Computed properties of K2TeO2F4 (I4/m)

This crystal was derived from Rb2TeO2F4 (I4/m; itself a constructed crystal) by replacing Rb by K.

Method
r2SCAN: meta-GGA DFT (VASP), gave the structure
HSE06: hybrid DFT (VASP), relaxed for itself
PBEsol: plane-wave DFT (GPAW), relaxed for itself

Computing times, on virtual CPUs of a shared Intel Xeon server
Method | k-points | One run
r2SCAN (VASP) | 6×6×6 | not given
PBEsol (GPAW) | 6×6×6 | 4.5 min on 2 CPUs
mBJ (VASP) | 6×6×6 | not given
HSE06 (VASP) | 2×2×2 | not given
DD-r2SCANH (VASP) | 3×3×3 | not given
RPA@r2SCAN (VASP) | n/a | not given
One run is the wall time to compute the 9-atom cell from scratch, at fixed geometry with those k-points, plus any analysis of its bands, orbitals and charges, which differs between methods. One run of DD-r2SCANH (VASP) leaves out the run for its permittivity. Semilocal runs correct the energies, forces and stresses of HSE06 (VASP) for a coarse k-mesh, and a single run's time leaves them out. The RPA's time for a cell covers about twenty starts of its program, on the primitive cell and several k-meshes, which count as one run.

Spin-orbit coupling is left out of the properties listed below, though the crystal holds Te. The HSE06 k-mesh is coarse, which can put its gap about 0.1 eV off.

Properties
Property | r2SCAN | HSE06 | PBEsol
Band gap (eV) | 4.09 | 5.46 | 3.44
Formation energy (eV/atom) | −2.266 | −2.133 | −2.120
Volume per atom (Å³) | 16.93 | 17.84 | 16.53
Bulk modulus (GPa) | 19 | 17 | 20
Harmonic-mean electron mass (m_e) | 0.904 | n/a | 0.898
Shear modulus (GPa) | 8 | 8 | 8

In r2SCAN the gap is nearly direct; the valence edge is mainly O p; the conduction edge is mainly O p and Te s. mBJ in the program VASP disagrees on the harmonic-mean electron mass, giving 2.250 m_e. HLE16 in the program VASP disagrees on the harmonic-mean electron mass, giving 2.193 m_e.

Stability
At 0 K, PBEsol finds no imaginary vibration at the zone centre. The RPA's numerical error is about 5 meV per atom in a crystal with a clear gap and 15 in one without, or at times three times that, so it doesn't resolve smaller differences. In RPA@r2SCAN (VASP), at the r2SCAN geometry, this crystal's formation energy from the elements is −2.194 eV/atom.

Structure
{"space_group": "I4/m (No. 87)", "abc_angstrom": [5.658, 5.658, 9.518], "angles": [90, 90, 90], "sites": [["O", "4e", 0, 0, 0.1903], ["F", "8h", 0.1702, 0.2974, 0], ["K", "4d", 0, 0.5, 0.25], ["Te", "2a", 0, 0, 0]]}

K has 4 F at 2.81 and 4 O at 2.89 Å; Te has 4 F at 1.94 and 2 O at 1.81 Å.